Relaxed point defects in Bi3Te2S (P-3m1)

Each is one defect in a periodic cell, named by the atoms that it adds and removes. Nearby atoms may have rearranged, and its site needn't be the most stable one. Unless it was free, the lattice is the bulk crystal's, which may come from another functional.

One interstitial Cd atom (Bi42CdS14Te28, charge +2), relaxed in r2SCAN+rVV10:
85
Lattice="8.6349 7.478 0 10.7936 -3.739 0 -4.3175 0 -24.0447" pbc="T T T"
Cd -2.158 1.332 -23.629
S 2.1 -1.192 -22.672
S 4.315 2.528 -22.706
S 8.637 2.467 -22.669
S 13.001 2.568 -22.671
S 6.591 -1.255 -22.6
S -0.106 2.459 -22.587
S 6.472 6.405 -22.602
Bi 6.503 3.632 -21.45
Bi 10.779 3.775 -21.462
Bi 4.145 0.094 -21.436
Bi 2.278 3.891 -21.442
Bi 0.021 -0.006 -21.278
Bi 8.643 0.093 -21.259
Bi 15.05 3.779 -21.279
Te 2.207 1.3 -19.375
Te 6.421 1.311 -19.375
Te 4.324 4.958 -19.393
Te 8.624 4.957 -19.354
Te 8.632 -2.478 -19.269
Te 4.264 -2.437 -19.344
Te 10.857 1.288 -19.348
Bi 2.139 -1.214 -17.285
Bi 6.458 -1.247 -17.266
Bi -0.03 2.547 -17.257
Bi 8.639 2.509 -17.294
Bi 12.959 2.535 -17.278
Bi 4.309 2.527 -17.197
Bi 6.508 6.272 -17.244
Te -0.003 0.021 -15.497
Te 4.289 -0.008 -15.498
Te 8.613 -0.003 -15.512
Te 6.503 3.72 -15.487
Te 10.793 3.747 -15.535
Te 15.12 3.744 -15.497
Te 2.146 3.762 -15.487
Bi 8.63 -2.476 -12.86
Bi 6.479 1.247 -12.85
Bi 2.154 1.252 -12.861
Bi 10.793 1.259 -12.855
Bi 4.325 4.996 -12.868
Bi 8.642 4.987 -12.862
Bi 12.959 4.993 -12.867
Bi 2.166 -1.264 -11.156
Bi 4.313 2.487 -11.16
Bi 12.956 2.484 -11.158
Bi 6.469 -1.266 -11.138
Bi 10.787 -1.255 -11.148
Bi 8.632 2.483 -11.146
Bi 6.48 6.222 -11.15
Te 0.049 -0.029 -8.507
Te 4.321 0.035 -8.503
Te 8.645 -0.016 -8.493
Te 12.898 -0.023 -8.507
Te 6.481 3.726 -8.496
Te 10.798 3.739 -8.495
Te 15.105 3.741 -8.531
Bi 8.678 -2.553 -6.782
Bi 15.071 1.196 -6.792
Bi 12.953 5.002 -6.767
Bi 2.166 1.221 -6.681
Bi 6.488 1.234 -6.705
Bi 10.773 1.212 -6.7
Bi 8.658 4.943 -6.703
Te 6.565 -1.319 -4.684
Te 10.752 -1.266 -4.687
Te 4.349 2.485 -4.686
Te 12.939 2.547 -4.676
Te 6.391 6.136 -4.675
Te 10.792 6.169 -4.696
Te 8.629 2.467 -4.605
Bi 4.522 -0.147 -2.692
Bi 12.961 0.159 -2.711
Bi 8.446 7.328 -2.69
Bi 8.693 -0.033 -2.538
Bi 6.473 3.657 -2.533
Bi 10.79 3.738 -2.538
Bi 15.123 3.688 -2.51
S 2.154 1.187 -1.976
S 8.63 -2.559 -1.3
S 6.497 1.166 -1.309
S 10.819 1.243 -1.325
S 15.085 1.214 -1.311
S 8.596 4.948 -1.315
S 12.979 4.954 -1.307

One interstitial Cd atom (Bi42CdS14Te28), loosely relaxed in r2SCAN+rVV10:
85
Lattice="8.6349 7.478 0 10.7936 -3.739 0 -4.3175 0 -24.0447" pbc="T T T"
Bi 15.102 3.731 -23.142
S 6.468 -0.962 -22.874
S 12.671 2.353 -22.866
S 6.746 6.096 -22.894
S 8.635 2.513 -22.758
S 2.174 -1.211 -22.738
S -0.021 2.49 -22.748
S 4.3 2.518 -22.736
Bi 0.031 -0.004 -21.517
Bi 8.595 0.035 -21.529
Bi 4.294 0.077 -21.516
Bi 2.084 3.725 -21.517
Bi 10.763 3.73 -21.509
Bi 6.498 3.757 -21.527
Cd 15.09 3.758 -20.305
Te 8.742 -2.4 -19.353
Te 2.156 1.258 -19.361
Te 6.476 1.254 -19.393
Te 10.798 1.259 -19.395
Te 4.315 4.863 -19.352
Te 8.612 5.005 -19.396
Te 4.187 -2.403 -19.336
Bi 8.619 2.504 -17.377
Bi 2.1 -1.224 -17.254
Bi 6.474 -1.224 -17.324
Bi 4.309 2.453 -17.276
Bi 12.916 2.506 -17.315
Bi 6.467 6.226 -17.311
Bi 0.018 2.521 -17.243
Te 6.486 3.727 -15.552
Te 15.098 3.732 -15.563
Te 4.307 -0.063 -15.516
Te -0.06 0.009 -15.497
Te 8.61 0.011 -15.546
Te 2.187 3.748 -15.511
Te 10.765 3.706 -15.544
Bi 8.619 -2.477 -12.805
Bi 2.158 1.256 -12.816
Bi 6.473 1.263 -12.813
Bi 10.793 1.256 -12.825
Bi 4.338 5.011 -12.811
Bi 8.637 4.997 -12.798
Bi 12.946 4.99 -12.818
Bi 2.165 -1.256 -11.088
Bi 10.787 -1.254 -11.101
Bi 6.454 -1.249 -11.09
Bi 4.31 2.495 -11.099
Bi 8.634 2.476 -11.091
Bi 12.948 2.476 -11.102
Bi 6.479 6.233 -11.073
Te 0.01 0.019 -8.4
Te 4.32 0.029 -8.391
Te 8.648 -0.013 -8.394
Te 12.97 0.015 -8.385
Te 6.505 3.751 -8.393
Te 10.815 3.754 -8.386
Te 15.108 3.755 -8.382
Bi 8.656 -2.523 -6.61
Bi 2.161 1.235 -6.601
Bi 6.496 1.232 -6.632
Bi 10.803 1.224 -6.628
Bi 15.145 1.239 -6.625
Bi 8.657 4.983 -6.604
Bi 12.952 4.996 -6.612
Te 6.499 -1.259 -4.569
Te 10.768 -1.284 -4.557
Te 4.331 2.465 -4.575
Te 8.634 2.495 -4.574
Te 12.966 2.483 -4.601
Te 6.525 6.208 -4.554
Te 10.78 6.25 -4.554
Bi 4.387 -0.042 -2.489
Bi 8.646 0.025 -2.478
Bi 12.988 -0.007 -2.517
Bi 6.474 3.683 -2.473
Bi 10.832 3.688 -2.502
Bi 15.112 3.704 -2.509
Bi 0.026 -0.014 -2.405
S 8.565 -2.448 -1.285
S 15.064 1.182 -1.281
S 2.26 1.264 -1.3
S 10.809 1.285 -1.281
S 8.646 4.876 -1.27
S 13.02 4.916 -1.283
S 6.478 1.222 -1.221
